Relaxed surfaces of Y2PtZn16 (R3m)

Miller indices refer to the conventional cell with roughly a = 9.0 Å, c = 13.2 Å. A slab's termination, or an adsorbate's site, needn't be the most stable one. Unless it was free, the lattice is the bulk crystal's, which may come from another functional.

A (10-11) slab (2 Pt, 4 Y and 32 Zn atoms), relaxed in r2SCAN+rVV10 with the first 13 atoms held:
38
Lattice="6.6694 0 0 -0.8487 6.6152 0 0 0 27.5743" pbc="T T F"
Pt 1.115 4.887 11.653
Zn 2.834 0.932 12.3
Zn 0.714 2.321 12.3
Zn 5.257 3.685 12.3
Zn 3.609 5.612 12.3
Zn -0.575 6.374 12.981
Zn 2.775 3.427 13.351
Zn 0.291 3.904 14.223
Zn 1.986 5.83 14.223
Y 4.968 1.497 14.532
Zn 1.607 1.603 14.627
Zn 4.435 4.817 14.627
Zn -0.135 5.987 15.604
Zn 1.121 3.019 7.72
Zn 2.969 5.119 7.72
Zn 2.451 0.881 7.926
Zn 5.259 4.072 7.926
Y 5.826 0.742 8.085
Zn 0.709 5.245 8.876
Zn -0.226 3.073 10.02
Zn 2.744 6.449 10.02
Y 3.06 3.176 10.122
Zn 1.138 0.701 10.375
Zn 5.27 5.397 10.375
Zn 5.282 1.221 11.261
Y 2.198 3.934 16.617
Zn 2.789 0.627 16.69
Zn 5.554 3.769 16.69
Zn 0.227 1.528 16.876
Zn 4.334 6.196 16.876
Pt 0.266 5.635 18.246
Zn 4.149 2.217 18.52
Zn 1.742 1.481 19.013
Zn -0.134 3.14 18.996
Zn 4.574 4.699 19.013
Zn 2.689 6.349 18.996
Zn 5.992 0.596 19.327
Zn 2.133 3.991 19.544

A (11-20) slab (3 Pt, 6 Y and 48 Zn atoms), relaxed in r2SCAN+rVV10 with the first 19 atoms held:
57
Lattice="6.6694 0 0 1.6975 9.8692 0 0 0 27.2342" pbc="T T F"
Pt 3.857 0.616 12.056
Zn 1.363 1.587 12.056
Zn 5.547 2.609 12.056
Y 0.852 4.939 12.056
Zn 4.213 5.081 12.056
Zn 6.853 8.019 12.056
Y 3.596 8.176 12.056
Zn 6.384 0.15 13.339
Zn 2.986 3.031 13.344
Zn 5.53 6.528 13.89
Zn 3.046 5.592 14.222
Zn 1.385 7.479 14.196
Zn 5.955 9.002 14.247
Zn 2.197 0.657 14.295
Zn 0.537 2.544 14.321
Zn 5.107 4.067 14.27
Zn 4.681 1.594 14.627
Zn 7.233 5.085 15.178
Zn 3.835 7.965 15.173
Zn 3.495 0.099 7.538
Zn 5.928 3.18 7.534
Zn 2.241 6.547 7.478
Zn 6.387 7.53 7.63
Y 2.813 3.251 7.714
Y 6.639 0.056 7.759
Pt 4.637 5.523 7.882
Zn 7.197 5.133 8.684
Zn 3.878 7.981 8.699
Zn 4.695 1.597 9.49
Zn 0.575 2.558 9.702
Zn 2.19 0.623 9.756
Zn 5.19 4.05 9.942
Zn 2.974 5.572 9.898
Zn 1.407 7.515 9.877
Zn 5.932 8.998 9.899
Zn 5.544 6.539 10.251
Zn 6.378 0.166 10.786
Zn 2.996 3.009 10.77
Y 0.012 0.017 16.349
Y 2.728 3.24 16.389
Pt 4.711 5.544 16.377
Zn 6.371 7.558 16.394
Zn 3.388 0.129 16.489
Zn 5.99 3.11 16.486
Zn 2.224 6.548 16.51
Zn 7.364 4.953 18.062
Zn 3.639 8.167 18.165
Zn 4.686 1.602 18.36
Zn 2.278 0.804 18.645
Zn 7.086 2.442 18.66
Zn 5.039 4.084 18.68
Zn 3.121 5.671 18.715
Zn 6 9.014 18.746
Zn 5.518 6.562 18.786
Zn 7.916 7.412 18.756
Zn 6.617 0.015 19.28
Zn 2.748 3.212 19.319

A (01-11) slab (5 Pt, 10 Y and 80 Zn atoms), relaxed in r2SCAN+rVV10 with the first 28 atoms held:
95
Lattice="8.8114 0 0 -4.4057 15.0212 0 0 0 26.0818" pbc="T T F"
Zn 1.283 2.202 11.043
Zn 7.528 2.202 11.043
Zn 0 8.519 11.45
Zn 4.406 9.107 11.748
Zn 0 4.231 11.859
Zn 0 14.371 12.032
Pt 4.406 14.99 12.313
Zn -1.289 6.239 12.689
Zn 1.289 6.239 12.689
Zn -2.167 13.436 12.898
Zn 2.167 13.436 12.898
Zn 2.572 1.068 12.966
Zn 6.24 1.068 12.966
Zn 2.265 3.765 13.034
Zn 6.546 3.765 13.034
Y 4.406 6.082 12.966
Zn -2.214 8.582 12.972
Zn 2.214 8.582 12.972
Y 0 11.149 13.002
Zn -3.123 10.924 13.234
Zn 3.123 10.924 13.234
Zn 0 2.22 13.641
Zn 4.406 2.808 13.939
Zn 4.406 12.953 14.05
Zn 0 8.071 14.223
Pt 4.406 8.69 14.504
Zn -3.117 14.961 14.88
Zn 3.117 14.961 14.88
Zn 4.408 11.906 7.863
Pt 0.002 12.573 8.304
Zn 3.061 3.78 8.384
Zn 5.751 3.777 8.383
Zn -2.152 11.007 8.389
Zn 2.154 11.008 8.39
Zn -2.391 13.648 8.428
Zn 2.395 13.649 8.429
Zn 2.082 6.106 8.474
Zn 6.729 6.103 8.472
Zn 2.288 1.43 8.643
Zn 6.526 1.429 8.642
Y -0.001 3.646 8.67
Y 4.407 8.819 8.738
Zn -1.304 8.487 8.843
Zn 1.305 8.487 8.841
Zn 0.001 0.313 9.135
Zn 0 14.948 9.118
Zn 4.405 5.653 9.62
Zn 0.001 10.462 9.77
Pt -0.002 6.311 10.028
Zn -1.319 12.503 10.594
Zn 1.32 12.503 10.594
Zn 2.238 4.75 10.731
Zn 6.571 4.749 10.733
Zn 2.621 7.339 10.733
Zn 6.188 7.338 10.732
Zn -2.25 14.885 10.712
Zn 2.249 14.885 10.713
Zn -2.296 10.106 10.843
Zn 2.297 10.105 10.842
Y 4.405 12.454 10.813
Y 4.406 2.457 10.882
Y 0 4.814 15.107
Zn 2.148 7.112 15.097
Zn 6.662 7.111 15.097
Y 0 14.77 15.073
Zn 2.137 2.305 15.213
Zn 6.677 2.306 15.213
Zn -1.825 9.818 15.195
Zn 1.825 9.819 15.194
Zn -2.128 12.45 15.216
Zn 2.128 12.451 15.217
Zn 3.104 4.661 15.335
Zn 5.708 4.661 15.335
Zn 4.406 10.897 15.893
Zn 4.406 6.691 16.215
Zn 0.001 11.506 16.316
Pt 4.408 2.362 16.668
Zn 0 1.959 16.884
Zn 3.08 8.645 17.112
Zn 5.733 8.643 17.114
Y 0.001 8.42 17.238
Zn 2.154 0.791 17.304
Zn 6.657 0.792 17.303
Y 4.406 13.567 17.259
Zn 2.064 3.518 17.47
Zn 6.747 3.519 17.472
Zn 2.156 6.131 17.476
Zn 6.656 6.131 17.476
Zn -2.316 11.028 17.487
Zn 2.318 11.03 17.487
Zn -1.392 13.325 17.627
Zn 1.39 13.324 17.626
Zn 4.405 4.657 17.801
Zn 4.406 0.321 18.118
Zn 0 5.07 18.07

A (11-23) slab (4 Pt, 8 Y and 64 Zn atoms), relaxed in r2SCAN+rVV10 with the first 27 atoms held:
76
Lattice="6.6694 0 0 -0.8487 14.1082 0 0 0 28.1438" pbc="T T F"
Zn -0.184 6.932 12.388
Zn 2.775 13.966 12.439
Zn 4.458 2.281 12.527
Y 3.073 6.987 12.535
Zn 0.714 9.329 12.543
Zn 5.284 4.738 12.631
Y 4.968 11.708 12.585
Zn 1.607 11.758 12.718
Zn 2.834 3.993 13.428
Zn 0.291 13.982 13.432
Zn 0.274 2.639 13.485
Zn 5.257 8.834 13.814
Zn 2.775 9.907 13.955
Zn 0.714 5.223 14.076
Zn 5.284 0.494 14.216
Zn 2.834 1.579 14.33
Zn 5.257 6.43 14.711
Pt 1.115 7.795 14.699
Zn 0.291 10.546 14.715
Zn 2.775 5.712 15.521
Zn 5.637 12.785 15.47
Zn 0.714 1.074 15.625
Zn 3.609 8.134 15.609
Y 2.224 12.84 15.617
Y 4.968 3.453 15.667
Zn 4.435 10.591 15.713
Zn 1.607 3.503 15.8
Zn -0.004 11.344 7.92
Zn 1.536 7.51 7.964
Zn 2.718 12.277 7.973
Zn 0.752 13.706 7.987
Zn -0.505 8.834 8.555
Pt 1.966 9.94 8.719
Zn 3.749 8.027 9.204
Zn 4.448 10.604 9.237
Zn 0.511 1.278 9.32
Zn 5.167 13.056 9.308
Zn 1.556 3.502 9.385
Y 3.796 1.164 9.529
Zn 2.521 5.825 9.49
Y 5.811 5.855 9.611
Zn 1.153 8.013 10.44
Zn 0.291 10.884 10.474
Zn 2.855 12.269 10.458
Zn 6.054 3.038 10.66
Zn 3.613 4.025 10.813
Zn 0.664 13.451 10.873
Zn 5.278 8.8 11.121
Zn 2.901 9.793 11.219
Zn 6.11 0.591 11.587
Zn 1.137 4.665 11.621
Pt 1.966 1.912 11.659
Zn 0.303 5.758 16.522
Zn 6.083 8.458 16.531
Zn 1.966 9.805 16.531
Zn 5.288 0.623 16.923
Zn 2.776 1.616 16.992
Zn -0.14 11.049 17.19
Zn 4.451 6.389 17.369
Zn 2.002 7.42 17.505
Zn 4.427 12.266 17.704
Pt 0.361 13.602 17.691
Zn 0.238 2.401 17.944
Y 2.284 4.585 18.557
Zn 5.684 4.563 18.593
Y 4.168 9.295 18.628
Zn 1.929 11.462 18.64
Zn 2.841 14.003 18.728
Zn 4.431 2.427 18.766
Zn -0.163 6.911 18.831
Zn 0.69 9.232 18.903
Zn 1.984 1.639 19.507
Zn 6.186 0.149 19.572
Zn -0.579 11.389 19.764
Zn 3.758 12.136 20.224
Zn 1.034 13.237 20.294

A (0001) slab (3 Pt, 6 Y and 48 Zn atoms), relaxed in r2SCAN+rVV10 with the first 19 atoms held:
57
Lattice="8.8114 0 0 -4.4057 7.6309 0 0 0 26.9795" pbc="T T F"
Zn 0 5.087 11.963
Zn 2.167 1.251 12.621
Zn 6.645 1.251 12.621
Zn 4.406 5.129 12.621
Zn 4.406 0.013 12.79
Zn 2.214 3.809 12.79
Zn 6.597 3.809 12.79
Zn 0 2.472 12.986
Zn -2.265 6.395 12.986
Zn 2.265 6.395 12.986
Pt 4.406 2.544 13.662
Y 0 0 14.947
Zn 3.117 0.318 14.941
Zn 5.694 0.318 14.941
Zn 1.834 2.54 14.941
Zn 6.977 2.54 14.941
Zn 3.123 4.772 14.941
Zn 5.689 4.772 14.941
Y 0 5.087 15.017
Zn 0 0 7.896
Zn 0 2.539 8.322
Zn -2.207 6.361 8.322
Zn 2.207 6.361 8.322
Zn 4.406 0.015 8.417
Zn 2.216 3.808 8.417
Zn 6.595 3.808 8.417
Zn 2.179 1.258 8.618
Zn 6.632 1.258 8.618
Zn 4.406 5.115 8.618
Pt 0 5.087 9.277
Y 4.406 2.544 10.559
Zn -1.264 2.843 10.626
Zn 1.264 2.843 10.626
Zn -2.575 5.115 10.626
Zn 2.575 5.115 10.626
Zn -1.311 7.304 10.626
Zn 1.311 7.304 10.626
Y 0 0 10.947
Zn 4.406 2.544 16.252
Zn 0 2.593 16.916
Zn -2.16 6.334 16.916
Zn 2.16 6.334 16.916
Zn 2.185 1.261 17.115
Zn 6.627 1.261 17.115
Zn 4.406 5.108 17.115
Zn -2.151 3.845 17.304
Zn 2.151 3.845 17.304
Zn 0 7.571 17.304
Pt 0 0 17.928
Y 0 5.087 19.143
Y 4.406 2.544 19.204
Zn -1.248 2.205 19.335
Zn 1.248 2.205 19.335
Zn -3.12 5.448 19.335
Zn 3.12 5.448 19.335
Zn -1.872 7.609 19.335
Zn 1.872 7.609 19.335

A (21-31) slab (4 Pt, 8 Y and 64 Zn atoms), relaxed in r2SCAN+rVV10 with the first 28 atoms held:
76
Lattice="6.6694 0 0 2.5462 15.4455 0 0 0 26.3136" pbc="T T F"
Zn 0.537 0.536 11.262
Zn 7.227 14.983 11.285
Pt 5.554 8.793 11.356
Zn 5.107 2.01 11.648
Zn 3.06 9.724 11.633
Zn 7.244 10.704 11.925
Zn 3.046 3.485 12.037
Zn 5.53 4.477 11.985
Zn 1.412 7.98 12.453
Zn 1.385 5.301 12.55
Y 2.55 12.936 12.589
Zn 5.911 13.073 12.63
Zn 0.563 2.726 12.809
Zn 5.955 6.746 13.033
Zn 4.684 10.74 13.28
Zn 6.004 0.443 13.468
Y 2.748 0.593 13.513
Zn 3.895 8.194 13.514
Zn 3.835 5.488 13.625
Zn 6.379 8.996 14.1
Zn 2.234 9.995 14.077
Pt 4.705 2.806 14.171
Zn 2.212 3.737 14.448
Zn 6.804 11.469 14.463
Zn 6.396 4.717 14.74
Zn 7.227 13.936 14.801
Zn 4.743 12.944 14.852
Zn 0.563 1.994 15.268
Zn 7.559 12.745 7.855
Zn 3.56 7.316 7.994
Zn 3.204 2.017 8.102
Zn 3.031 4.699 8.076
Y 4.522 12.71 8.066
Zn 1.228 6.344 8.383
Zn 5.524 5.519 8.513
Zn 1.328 0.417 8.641
Zn 5.91 8.032 8.745
Pt 6.286 14.871 8.712
Zn 5.594 1.229 9.01
Zn 6.46 10.476 9.043
Zn 3.998 9.587 9.122
Zn 8.914 14.11 9.474
Zn 2.266 11.342 9.614
Zn 4.454 3.565 9.722
Zn 1.522 8.693 9.7
Y 0.886 3.479 9.802
Zn 6.865 12.722 10.311
Zn 2.93 1.286 10.566
Zn 6.849 6.502 10.669
Zn 4.689 14.174 10.718
Y 3.586 6.575 10.786
Zn 4.728 11.434 10.801
Y 1.705 6.953 15.318
Zn 3.102 14.739 15.421
Zn 5.099 7.05 15.452
Zn 2.311 12.184 15.592
Zn 5.073 0.762 15.751
Zn 7.633 9.822 16.214
Zn 3.757 4.798 16.312
Zn 3.04 2.182 16.423
Y 4.405 10.042 16.359
Zn 5.555 14.81 16.629
Pt 6.416 12.243 16.921
Zn 5.507 3.03 16.97
Zn 1.298 3.942 16.982
Zn 6.006 5.476 17.364
Zn 4 13.02 17.496
Zn 8.167 14.027 17.64
Zn 3.94 7.128 17.688
Zn 6.3 7.965 17.753
Y 0.826 0.909 18.008
Zn 2.1 11.419 18.045
Zn 4.437 0.831 18.203
Zn 1.606 6.25 18.158
Zn 2.124 8.802 18.207
Zn 6.58 10.305 18.553

A (10-10) slab (5 Pt, 10 Y and 80 Zn atoms), relaxed in r2SCAN+rVV10 with the first 29 atoms held:
95
Lattice="8.8114 0 0 0 12.9385 0 0 0 28.0324" pbc="T T F"
Zn 3.117 8.556 11.805
Zn 5.694 8.556 11.805
Zn 2.167 6.235 12.737
Zn 6.645 6.235 12.737
Zn 2.265 2.288 12.794
Zn 6.546 2.288 12.794
Zn 2.191 10.718 12.752
Zn 6.62 10.718 12.752
Zn 1.283 12.868 13.715
Zn 7.528 12.868 13.715
Y 4.406 0.006 14.03
Zn 0 2.092 14.043
Y 4.406 4.249 14.03
Zn 0 6.601 13.958
Pt 4.406 7.277 14.03
Zn 1.834 8.556 14.027
Zn 6.977 8.556 14.027
Zn 4.406 9.89 14.03
Zn 0 10.548 14.072
Zn 1.289 4.243 14.348
Zn 7.523 4.243 14.348
Zn 2.239 1.922 15.281
Zn 6.572 1.922 15.281
Zn 2.214 6.405 15.295
Zn 6.597 6.405 15.295
Zn 2.141 10.913 15.338
Zn 6.671 10.913 15.338
Zn 3.123 8.556 16.259
Zn 5.689 8.556 16.259
Zn 2.454 1.993 7.751
Zn 6.357 1.993 7.751
Zn 2.563 10.776 7.798
Zn 6.248 10.776 7.798
Zn 1.349 8.545 8.646
Zn 7.463 8.545 8.646
Zn 0 2.429 8.684
Zn 1.928 4.334 8.875
Zn 6.883 4.334 8.875
Zn 0 10.688 8.862
Zn 1.297 12.882 8.882
Zn 7.514 12.882 8.882
Pt 4.406 2.961 9.011
Y 4.406 12.877 9.012
Zn 4.406 5.495 9.054
Zn 0 6.277 9.115
Y 4.406 8.698 9.056
Zn 2.259 6.608 10.055
Zn 6.552 6.608 10.055
Zn 2.077 2.127 10.249
Zn 6.734 2.127 10.249
Zn 2.186 10.532 10.261
Zn 6.625 10.532 10.261
Zn 3.106 4.233 11.221
Zn 5.706 4.233 11.221
Zn 4.406 10.94 11.401
Pt 0 11.55 11.442
Zn 2.455 12.861 11.394
Zn 6.357 12.861 11.394
Zn 0 1.218 11.505
Zn 4.406 1.887 11.482
Y 0 4.313 11.478
Zn 4.406 6.401 11.54
Y 0 8.535 11.5
Zn 4.406 2.305 16.496
Pt 0 2.933 16.536
Zn 0 5.561 16.514
Y 0 8.637 16.55
Zn 2.517 4.222 16.573
Zn 6.295 4.222 16.573
Zn 4.406 6.241 16.633
Zn 4.406 10.73 16.555
Y 0 12.856 16.635
Zn 3.09 12.883 16.827
Zn 5.722 12.883 16.827
Zn 2.105 10.567 17.776
Zn 6.706 10.567 17.776
Zn 2.233 2.121 18.02
Zn 6.579 2.121 18.02
Zn 2.322 6.558 18.065
Zn 6.489 6.558 18.065
Zn 1.231 4.268 18.794
Zn 7.58 4.268 18.794
Y 4.406 4.298 18.905
Zn 4.406 1.193 19.012
Zn 0 1.835 19.046
Zn 0 6.468 19.024
Y 4.406 8.622 19.002
Pt 4.406 11.612 19.02
Zn 1.958 12.831 19.204
Zn 6.854 12.831 19.204
Zn 0 10.917 19.296
Zn 1.342 8.573 19.435
Zn 7.47 8.573 19.435
Zn 2.487 10.581 20.322
Zn 6.325 10.581 20.322

A (12-32) slab (4 Pt, 8 Y and 64 Zn atoms), relaxed in r2SCAN+rVV10 with the first 30 atoms held:
76
Lattice="10.0141 0 0 1.1305 10.9929 0 0 0 25.6556" pbc="T T F"
Zn 8.502 8.588 10.87
Zn 0.997 8.302 11.083
Zn 6.005 8.283 11.097
Zn 3.495 7.997 11.311
Y 6.142 0.4 11.563
Zn 9.63 4.35 11.644
Zn 1.845 5.898 11.564
Zn 2.151 3.422 11.868
Zn 7.158 3.363 11.911
Pt 7.398 6.14 11.889
Zn 2.361 10.18 12.082
Zn 2.926 1.041 12.421
Zn 4.623 2.884 12.737
Zn 9.866 9.734 12.919
Zn 9.65 6.934 12.953
Zn 4.859 9.634 12.993
Zn 7.368 8.705 13.182
Y 9.797 1.689 13.29
Zn 5.188 7.156 13.25
Zn 3.495 5.057 13.504
Zn 0.997 4.752 13.732
Zn 6.005 4.771 13.718
Zn 8.502 4.466 13.945
Zn 6.852 2.366 14.198
Y 2.266 7.862 14.197
Zn 4.623 0.818 14.278
Pt 2.391 2.609 14.523
Zn 3.281 10.825 14.546
Zn 8.288 10.883 14.502
Zn 7.368 6.648 14.716
Zn 8.827 5.498 7.702
Zn 8.484 2.948 7.842
Zn 6.207 4.771 7.881
Zn 3.735 5.584 7.91
Zn 4.079 3.13 7.982
Y 9.869 8.774 8.171
Zn 9.932 0.805 8.253
Zn 2.46 0.929 8.277
Zn 4.956 0.773 8.459
Zn 7.456 0.511 8.558
Zn 4.486 8.063 8.895
Zn 6.965 9.52 8.942
Y 1.185 3.933 8.966
Zn 7.12 7.037 8.964
Zn 2.15 6.99 9.151
Pt 2.366 9.701 9.282
Zn 6.266 2.68 9.425
Zn 7.843 4.62 9.87
Zn 9.651 6.406 10.051
Zn 4.68 10.418 10.245
Zn 3.803 2.255 10.333
Zn 8.732 2.16 10.376
Zn 1.201 1.239 10.515
Zn 10.178 10.692 10.589
Y 4.82 5.241 10.685
Zn 9.169 8.402 14.993
Zn 10.811 10.369 15.387
Zn 4.794 6.2 15.477
Zn 4.709 3.254 15.6
Zn 9.765 6.031 15.818
Zn 10.142 3.558 15.938
Zn 2.228 5.381 16.025
Y 5.968 9.207 15.957
Zn 8.454 1.54 16.275
Zn 0.955 1.27 16.411
Zn 3.451 0.874 16.621
Zn 5.999 1.171 16.629
Y 7.265 4.343 16.722
Zn 2.923 9.811 16.848
Pt 8.623 10.027 16.892
Zn 10.803 8.226 16.963
Zn 2.489 3.164 17.143
Zn 3.413 7.448 17.187
Zn 8.184 7.497 17.299
Zn 4.241 4.86 17.631
Zn 5.851 6.752 17.826

A (10-10) slab (5 Pt, 10 Y and 80 Zn atoms), relaxed in r2SCAN+rVV10 with the first 29 atoms held:
95
Lattice="8.8114 0 0 0 12.9385 0 0 0 28.0751" pbc="T T F"
Zn 3.117 8.556 11.805
Zn 5.694 8.556 11.805
Zn 2.167 6.235 12.737
Zn 6.645 6.235 12.737
Zn 2.265 2.288 12.794
Zn 6.546 2.288 12.794
Zn 2.191 10.718 12.752
Zn 6.62 10.718 12.752
Zn 1.283 12.868 13.715
Zn 7.528 12.868 13.715
Y 4.406 0.006 14.03
Zn 0 2.092 14.043
Y 4.406 4.249 14.03
Zn 0 6.601 13.958
Pt 4.406 7.277 14.03
Zn 1.834 8.556 14.027
Zn 6.977 8.556 14.027
Zn 4.406 9.89 14.03
Zn 0 10.548 14.072
Zn 1.289 4.243 14.348
Zn 7.523 4.243 14.348
Zn 2.239 1.922 15.281
Zn 6.572 1.922 15.281
Zn 2.214 6.405 15.295
Zn 6.597 6.405 15.295
Zn 2.141 10.913 15.338
Zn 6.671 10.913 15.338
Zn 3.123 8.556 16.259
Zn 5.689 8.556 16.259
Zn 6.332 2.012 7.729
Zn 2.382 1.992 7.8
Zn 6.377 10.72 7.786
Zn 8.78 2.525 8.643
Zn 7.477 8.54 8.65
Zn 1.321 8.554 8.833
Zn 7.452 12.866 8.757
Zn 1.938 4.347 8.867
Zn 6.834 4.33 8.858
Zn 0.018 10.708 8.935
Pt 4.379 2.943 9.009
Y 4.378 12.859 8.991
Zn 4.405 5.485 9.053
Zn 8.81 6.241 9.119
Y 4.446 8.681 9.082
Zn 1.177 12.932 9.147
Zn 2.267 10.629 10.039
Zn 2.262 6.589 10.071
Zn 6.557 6.601 10.056
Zn 6.73 2.102 10.228
Zn 2.06 2.162 10.28
Zn 6.635 10.542 10.277
Zn 3.111 4.237 11.227
Zn 5.703 4.22 11.219
Zn 4.386 10.919 11.382
Zn 2.489 12.857 11.424
Zn 6.337 12.855 11.379
Zn 8.8 1.222 11.511
Zn 4.408 1.868 11.474
Y 8.806 4.318 11.488
Zn 4.41 6.4 11.54
Y 8.791 8.551 11.536
Pt 0.018 11.564 11.497
Pt 0.02 2.952 16.548
Zn 8.805 5.574 16.523
Y 8.808 8.641 16.542
Zn 4.393 2.295 16.561
Zn 2.527 4.218 16.584
Zn 6.294 4.256 16.62
Zn 4.406 10.732 16.559
Y 0.007 12.854 16.617
Zn 4.399 6.234 16.654
Zn 3.103 12.899 16.87
Zn 5.713 12.865 16.878
Zn 6.717 2.045 17.746
Zn 2.103 10.577 17.774
Zn 6.716 10.606 17.792
Zn 2.163 2.094 18.03
Zn 2.304 6.568 18.068
Zn 6.483 6.578 18.069
Zn 1.158 4.266 18.747
Y 4.376 4.304 18.981
Zn 7.497 4.286 18.964
Zn 8.799 6.489 19.024
Y 4.397 8.651 19.002
Pt 4.396 11.639 19.022
Zn 4.317 1.252 19.236
Zn 8.775 1.852 19.234
Zn 1.907 12.823 19.221
Zn 0.001 10.926 19.29
Zn 6.865 12.866 19.293
Zn 1.336 8.59 19.428
Zn 7.465 8.604 19.421
Zn 6.34 2.369 20.222
Zn 2.482 10.604 20.331
Zn 6.303 10.604 20.345

A (10-14) slab (4 Pt, 8 Y and 64 Zn atoms), relaxed in r2SCAN+rVV10 with the first 31 atoms held:
76
Lattice="8.8114 0 0 0 11.0508 0 0 0 27.5081" pbc="T T F"
Zn 1.283 9.337 11.795
Zn 7.528 9.337 11.795
Y 4.406 9.077 11.987
Zn 0 3.667 12.075
Zn 0 0.859 12.154
Zn 2.214 2.359 12.417
Zn 6.597 2.359 12.417
Pt 4.406 3.864 12.726
Zn 4.406 1.077 12.776
Y 0 6.708 12.916
Zn 3.117 6.412 13.035
Zn 5.694 6.412 13.035
Zn 2.265 0.054 13.606
Zn 6.546 0.054 13.606
Zn 1.834 4.367 13.902
Zn 6.977 4.367 13.902
Zn 0 9.879 13.913
Zn 2.239 8.673 14.24
Zn 6.572 8.673 14.24
Zn 3.123 2.311 14.773
Zn 5.689 2.311 14.773
Y 0 2.051 14.966
Zn 4.406 4.884 15.132
Zn 4.406 7.692 15.053
Zn 2.191 6.384 15.395
Zn 6.62 6.384 15.395
Pt 0 7.889 15.704
Zn 0 5.102 15.754
Y 4.406 10.733 15.894
Zn 1.289 10.438 16.013
Zn 7.523 10.438 16.013
Zn 2.058 3.295 7.842
Zn 6.754 3.295 7.842
Zn 0 1.846 7.872
Zn 2.223 0.721 8.384
Zn 6.588 0.721 8.384
Zn 3.099 5.344 8.711
Zn 5.712 5.344 8.711
Zn 4.406 10.634 9.063
Y 0 5.137 9.181
Zn 4.406 7.848 9.18
Zn 2.237 9.355 9.304
Zn 6.575 9.355 9.304
Pt 0 10.861 9.697
Zn 0 8.207 9.803
Y 4.406 2.664 9.938
Zn 1.247 2.371 10.134
Zn 7.564 2.371 10.134
Zn 2.141 7.096 10.456
Zn 6.67 7.096 10.456
Zn 2.577 0.305 10.945
Zn 6.235 0.305 10.945
Zn 4.406 5.852 10.905
Zn 2.169 4.673 11.266
Zn 6.643 4.673 11.266
Zn 2.15 4.076 16.59
Zn 6.662 4.076 16.59
Zn 4.406 2.886 17.014
Zn 2.449 8.339 17.017
Zn 6.362 8.339 17.017
Zn 2.161 1.594 17.059
Zn 6.65 1.594 17.059
Y 4.406 6.116 17.788
Zn 1.233 6.312 17.903
Zn 7.578 6.312 17.903
Zn 0 9.016 18.058
Zn 0 0.626 18.228
Pt 4.406 0.762 18.541
Zn 4.406 9.166 18.488
Zn 2.226 10.394 18.49
Zn 6.585 10.394 18.49
Y 0 3.661 18.744
Zn 3.113 3.811 19.162
Zn 5.699 3.811 19.162
Zn 2.143 1.617 19.6
Zn 6.668 1.617 19.6

A (20-25) slab (5 Pt, 10 Y and 80 Zn atoms), relaxed in r2SCAN+rVV10 with the first 35 atoms held:
95
Lattice="8.8114 0 0 -4.4057 15.3673 0 0 0 25.523" pbc="T T F"
Zn -2.239 11.832 10.946
Zn 2.239 11.832 10.946
Zn 4.406 4.096 10.981
Zn -1.834 7.542 11.448
Zn 1.834 7.542 11.448
Zn 4.406 11.027 11.933
Zn 2.265 3.254 11.994
Zn 6.546 3.254 11.994
Y 4.406 14.173 12.169
Zn -1.289 13.907 12.343
Zn 1.289 13.907 12.343
Zn 0 2.11 12.533
Zn -2.191 9.81 12.522
Zn 2.191 9.81 12.522
Pt 0 11.347 12.533
Zn 4.406 8.288 12.555
Zn 3.123 5.694 12.701
Zn 5.689 5.694 12.701
Y 0 5.476 12.94
Zn 2.239 0.991 13.087
Zn 6.572 0.991 13.087
Zn 0 8.622 13.123
Zn -2.572 12.068 13.59
Zn 2.572 12.068 13.59
Zn 4.406 0.186 14.075
Zn -2.141 7.78 14.135
Zn 2.141 7.78 14.135
Y 4.406 3.332 14.311
Zn 1.289 3.065 14.484
Zn 7.523 3.065 14.484
Pt 0 0.505 14.675
Zn 4.406 6.636 14.675
Zn 0 12.814 14.696
Zn -2.214 14.336 14.663
Zn 2.214 14.336 14.663
Zn 4.404 1.836 7.907
Zn -2.339 9.837 7.854
Zn 2.342 9.836 7.855
Zn 2.171 0.718 8.131
Zn 6.636 0.718 8.133
Zn -1.22 4.726 8.057
Zn 1.22 4.729 8.057
Y 4.405 5.151 8.065
Zn 4.406 8.352 8.07
Zn -1.298 12.038 8.293
Zn 1.3 12.037 8.295
Zn -0.003 14.562 8.302
Pt -0.001 2.285 8.421
Zn 2.159 7.322 8.659
Zn 6.651 7.321 8.659
Y 4.406 11.886 8.828
Zn 4.405 15.034 8.867
Zn 2.568 2.989 9.203
Zn 6.242 2.988 9.204
Zn -2.266 14.065 9.705
Zn 2.263 14.063 9.7
Zn 0 6.544 9.786
Y 0 9.676 10.055
Zn 3.157 9.311 10.226
Zn 5.655 9.313 10.226
Zn 2.204 5.294 10.363
Zn 6.609 5.293 10.363
Pt 4.406 6.82 10.409
Zn -0.001 12.951 10.365
Zn 0 3.771 10.475
Zn 1.338 1.154 10.574
Zn 7.472 1.155 10.574
Y 4.405 0.953 10.955
Zn -1.245 10.273 14.81
Zn 1.244 10.272 14.81
Y 4.405 9.983 15.033
Zn 2.137 5.454 15.139
Zn 6.675 5.455 15.139
Zn 4.406 13.101 15.245
Zn 2.518 1.205 15.828
Zn 6.294 1.205 15.829
Y -0.001 7.783 16.325
Zn -2.251 12.336 16.44
Zn 2.251 12.337 16.443
Zn 0 4.623 16.527
Zn -0.001 1.987 16.816
Pt 4.406 5.035 16.772
Zn 3.158 7.708 16.752
Zn 5.65 7.707 16.755
Zn 2.266 3.458 16.882
Zn 6.546 3.459 16.882
Zn 0 11.253 17.005
Y 0 14.514 17.047
Zn -3.173 14.764 17.024
Zn 3.174 14.765 17.023
Zn 4.406 2.324 17.193
Zn -2.116 9.883 17.214
Zn 2.112 9.883 17.212
Zn 2.02 5.791 17.688
Zn 6.79 5.791 17.69
